Relaxed point defects in La4CuAl3O12 (P-1)

Each is one defect in a periodic cell, named by the atoms that it adds and removes. Nearby atoms may have rearranged, and its site needn't be the most stable one. Unless it was free, the lattice is the bulk crystal's, which may come from another functional.

One O vacancy (Al12Cu4La16O47), relaxed in r2SCAN:
79
Lattice="5.3934 0.0524 -7.6473 -5.402 0.0593 -7.6533 -10.8108 10.8762 -15.3085" pbc="T T T"
Al -8.113 8.27 -26.764
O -9.568 9.545 -26.656
La -13.595 10.914 -24.967
O -7.901 8.31 -24.895
Al -8.094 8.261 -22.968
O -9.154 9.749 -23.029
O -6.974 6.726 -22.876
O -6.575 9.345 -22.788
O -12.077 9.448 -22.766
La -10.786 8.195 -21.08
La -8.142 10.907 -21.089
O -5.227 5.633 -20.998
O -8.254 8.158 -21.032
La -5.428 8.204 -21.023
La -13.564 10.855 -20.984
O -12.266 9.654 -19.3
O -6.87 9.659 -19.295
O -6.673 6.963 -19.18
Al -8.107 8.214 -19.151
O -4.137 4.079 -19.117
Al -5.417 5.527 -19.125
O -9.559 9.487 -19.107
O -9.376 6.789 -18.985
O -3.971 6.779 -18.956
O -5.597 5.421 -17.264
La -8.099 5.57 -17.258
O -10.97 10.823 -17.275
O -2.556 2.891 -17.216
La -2.73 5.532 -17.186
La -10.824 8.222 -17.238
La -5.411 8.224 -17.187
O -7.957 8.259 -17.233
O -9.624 7.063 -15.488
O -4.164 7.126 -15.487
O -3.807 4.318 -15.364
O -9.254 9.67 -15.385
Al -2.713 2.817 -15.302
Cu -10.808 5.514 -15.308
Cu -5.423 5.461 -15.3
Al -8.125 8.188 -15.301
Cu -10.785 10.859 -15.304
O -1.521 1.332 -15.23
O -6.558 3.555 -15.177
O -6.988 6.69 -15.213
O -1.167 3.921 -15.139
O -2.849 2.746 -13.385
La -2.72 5.473 -13.404
O -8.31 8.12 -13.369
O 0.187 0.166 -13.33
La -5.348 2.8 -13.322
La -0.023 2.753 -13.349
La -8.109 5.522 -13.339
O -5.242 5.511 -13.344
O -1.27 1.534 -11.588
O -6.848 4.201 -11.639
O -1.446 4.209 -11.639
O -6.667 6.907 -11.591
Al -2.694 2.773 -11.471
Al -5.413 5.472 -11.481
Al -0.04 0.098 -11.448
O -3.978 1.348 -11.363
O -4.134 4.029 -11.363
O 1.426 1.332 -11.298
O -0.319 0.089 -9.57
La -5.437 2.768 -9.58
O -2.522 2.751 -9.562
La 0.02 2.801 -9.587
O -5.607 5.387 -9.612
La 2.698 0.082 -9.533
O -3.992 1.512 -7.85
O 1.193 1.613 -7.808
Cu -0.044 0.091 -7.651
Al -2.803 2.853 -7.67
O -3.819 4.304 -7.723
O -2.829 2.555 -5.77
O 0.063 0.194 -5.722
Al -0.036 0.039 -3.852
O -1.268 1.477 -3.84
Al -2.696 2.708 -3.831
